Relaxed structures: P-6m2 TaN(10-10) on Pa-3 RuS2(100)

4 cells of TaN(10-10) on 1 of RuS2(100), with [1-210] along [010]; the film is strained by −2.5% and −4.2% in the plane and +1.6% along its normal. The learned potential PET-MAD placed the film on the substrate, for up to three pairs of terminations. DFT then relaxed up to 6 Å on each side of the interface, with the rest of the substrate held and the rest of the film rigid, and the same atoms of each slab alone.

The interface (20 N, 16 Ru, 32 S and 20 Ta atoms), relaxed in r2SCAN+rVV10:
88
Lattice="5.6178 0 0 0 5.6178 0 0 0 48" pbc="T T F"
S 4.988 0.564 6.95
S 3.441 3.375 6.954
Ru 5.586 2.696 7.651
Ru 2.845 5.503 7.653
S 2.179 2.099 8.156
S 0.631 4.908 8.158
S 4.995 2.156 9.721
S 3.435 4.965 9.725
Ru 2.824 2.804 10.365
Ru 5.607 5.613 10.364
S 2.17 0.631 11.006
S 0.641 3.44 11.004
S 4.989 0.629 12.548
S 3.438 3.438 12.548
Ru 2.809 0 13.177
Ru 0 2.809 13.177
S 2.18 2.18 13.806
S 0.629 4.989 13.806
S 4.989 2.18 15.357
S 3.438 4.989 15.357
Ru 0 0 15.986
Ru 2.809 2.809 15.986
S 2.18 0.629 16.614
S 0.629 3.438 16.614
S 4.989 0.629 18.166
S 3.438 3.438 18.166
Ru 2.809 0 18.794
Ru 0 2.809 18.794
S 2.18 2.18 19.423
S 0.629 4.989 19.423
S 4.989 2.18 20.975
S 3.438 4.989 20.975
Ru 0 0 21.603
Ru 2.809 2.809 21.603
S 2.18 0.629 22.232
S 0.629 3.438 22.232
S 4.982 0.623 23.773
S 3.444 3.432 23.773
Ru 0.003 2.796 24.409
Ru 2.805 5.604 24.409
S 2.169 2.156 25.053
S 0.639 4.964 25.053
S 4.983 2.093 26.594
S 3.442 4.903 26.595
Ru 2.788 2.688 27.128
Ru 0.02 5.496 27.128
S 2.21 0.568 27.79
S 0.596 3.376 27.789
N 4.205 1.8 30.001
N 4.215 4.609 30.001
N 1.397 1.789 30.105
N 1.405 4.598 30.105
Ta 2.805 0.385 30.636
Ta 5.614 3.194 30.636
Ta 5.606 0.387 30.726
Ta 2.813 3.196 30.726
N 2.808 1.793 32.454
N 5.611 1.789 32.453
N 2.808 4.598 32.453
N 5.611 4.601 32.454
Ta 1.402 0.386 33.322
Ta 4.209 0.386 33.32
Ta 1.399 3.195 33.322
Ta 4.21 3.195 33.32
N 1.401 1.79 35.042
N 4.21 1.79 35.042
N 1.401 4.599 35.042
N 4.21 4.599 35.042
Ta 2.803 0.386 35.914
Ta 5.612 0.386 35.914
Ta 2.803 3.195 35.914
Ta 5.612 3.195 35.914
N 2.799 1.789 37.613
N 5.608 1.789 37.613
N 2.799 4.598 37.613
N 5.608 4.598 37.613
Ta 1.395 0.385 38.484
Ta 4.204 0.385 38.484
Ta 1.395 3.194 38.484
Ta 4.204 3.194 38.484
N 1.395 1.789 40.175
N 4.204 1.789 40.175
N 1.395 4.598 40.175
N 4.204 4.598 40.175
Ta 2.8 0.386 41.071
Ta 5.609 0.386 41.071
Ta 2.8 3.195 41.071
Ta 5.609 3.195 41.071

The strained slab of P-6m2 TaN(10-10) alone (20 N and 20 Ta atoms), relaxed in r2SCAN+rVV10:
40
Lattice="5.6178 0 0 0 5.6178 0 0 0 25.6" pbc="T T F"
N 1.4 1.769 7.27
N 4.208 1.769 7.27
N 1.4 4.578 7.27
N 4.208 4.578 7.27
Ta 2.804 0.364 7.922
Ta 5.613 0.364 7.922
Ta 2.804 3.173 7.922
Ta 5.613 3.173 7.922
N 2.804 1.769 9.68
N 5.613 1.769 9.68
N 2.804 4.578 9.68
N 5.613 4.578 9.68
Ta 1.4 0.364 10.552
Ta 4.208 0.364 10.552
Ta 1.4 3.173 10.552
Ta 4.208 3.173 10.552
N 1.4 1.769 12.274
N 4.209 1.769 12.274
N 1.4 4.578 12.274
N 4.209 4.578 12.274
Ta 2.802 0.364 13.145
Ta 5.611 0.364 13.145
Ta 2.802 3.173 13.145
Ta 5.611 3.173 13.145
N 2.798 1.767 14.844
N 5.607 1.767 14.844
N 2.798 4.576 14.844
N 5.607 4.576 14.844
Ta 1.394 0.363 15.715
Ta 4.203 0.363 15.715
Ta 1.394 3.172 15.715
Ta 4.203 3.172 15.715
N 1.394 1.767 17.406
N 4.203 1.767 17.406
N 1.394 4.576 17.406
N 4.203 4.576 17.406
Ta 2.799 0.364 18.303
Ta 5.607 0.364 18.303
Ta 2.799 3.173 18.303
Ta 5.607 3.173 18.303
